Relaxed structures: Au(001) on MgO(001) (rock salt structure)

The metal film is strained to fit the substrate, and the learned potential PET-MAD placed it. DFT then relaxed the substrate's upper half and the film's two nearest planes, with the rest of the film rigid.

The substrate's slab alone (36 Mg and 36 O atoms), relaxed in r2SCAN+rVV10:
72
Lattice="8.8994 0 0 0 8.8994 0 0 0 26.8011" pbc="T T F"
Mg 0 0 5.54
Mg 2.966 0 5.54
Mg 5.933 0 5.54
O 1.483 1.483 5.5
O 4.45 1.483 5.5
O 7.416 1.483 5.5
Mg 0 2.966 5.54
Mg 2.966 2.966 5.54
Mg 5.933 2.966 5.54
O 1.483 4.45 5.5
O 4.45 4.45 5.5
O 7.416 4.45 5.5
Mg 0 5.933 5.54
Mg 2.966 5.933 5.54
Mg 5.933 5.933 5.54
O 1.483 7.416 5.5
O 4.45 7.416 5.5
O 7.416 7.416 5.5
O 0 0 7.622
O 2.966 0 7.622
O 5.933 0 7.622
Mg 1.483 1.483 7.622
Mg 4.45 1.483 7.622
Mg 7.416 1.483 7.622
O 0 2.966 7.622
O 2.966 2.966 7.622
O 5.933 2.966 7.622
Mg 1.483 4.45 7.622
Mg 4.45 4.45 7.622
Mg 7.416 4.45 7.622
O 0 5.933 7.622
O 2.966 5.933 7.622
O 5.933 5.933 7.622
Mg 1.483 7.416 7.622
Mg 4.45 7.416 7.622
Mg 7.416 7.416 7.622
Mg 0 0 9.72
Mg 2.966 0 9.72
Mg 5.933 0 9.72
O 1.483 1.483 9.72
O 4.45 1.483 9.72
O 7.416 1.483 9.72
Mg 0 2.966 9.72
Mg 2.966 2.966 9.72
Mg 5.933 2.966 9.72
O 1.483 4.45 9.72
O 4.45 4.45 9.72
O 7.416 4.45 9.72
Mg 0 5.933 9.72
Mg 2.966 5.933 9.72
Mg 5.933 5.933 9.72
O 1.483 7.416 9.72
O 4.45 7.416 9.72
O 7.416 7.416 9.72
O 0 0 11.841
O 2.966 0 11.841
O 5.933 0 11.841
Mg 1.483 1.483 11.801
Mg 4.45 1.483 11.801
Mg 7.416 1.483 11.801
O 0 2.966 11.841
O 2.966 2.966 11.841
O 5.933 2.966 11.841
Mg 1.483 4.45 11.801
Mg 4.45 4.45 11.801
Mg 7.416 4.45 11.801
O 0 5.933 11.841
O 2.966 5.933 11.841
O 5.933 5.933 11.841
Mg 1.483 7.416 11.801
Mg 4.45 7.416 11.801
Mg 7.416 7.416 11.801

The strained film alone (40 Au atoms), relaxed in r2SCAN+rVV10:
40
Lattice="8.8994 0 0 0 8.8994 0 0 0 26.8011" pbc="T T F"
Au 4.774 0.616 13.937
Au 7.444 1.506 13.937
Au 1.215 2.396 13.937
Au 3.884 3.286 13.937
Au 6.554 4.176 13.937
Au 0.325 5.066 13.937
Au 2.995 5.956 13.937
Au 5.664 6.846 13.937
Au 8.334 7.736 13.937
Au 2.105 8.626 13.937
Au 0.325 0.617 16.073
Au 2.995 1.507 16.073
Au 5.665 2.397 16.073
Au 8.335 3.287 16.073
Au 2.105 4.177 16.073
Au 4.775 5.067 16.073
Au 7.445 5.957 16.073
Au 1.215 6.847 16.073
Au 3.885 7.737 16.073
Au 6.555 8.627 16.073
Au 4.779 0.621 18.241
Au 7.448 1.511 18.241
Au 1.219 2.401 18.241
Au 3.889 3.291 18.241
Au 6.559 4.181 18.241
Au 0.329 5.071 18.241
Au 2.999 5.961 18.241
Au 5.668 6.851 18.241
Au 8.338 7.741 18.241
Au 2.109 8.631 18.241
Au 0.329 0.621 20.291
Au 2.999 1.511 20.291
Au 5.669 2.401 20.291
Au 8.338 3.291 20.291
Au 2.109 4.181 20.291
Au 4.779 5.071 20.291
Au 7.449 5.961 20.291
Au 1.219 6.851 20.291
Au 3.889 7.741 20.291
Au 6.559 8.63 20.291
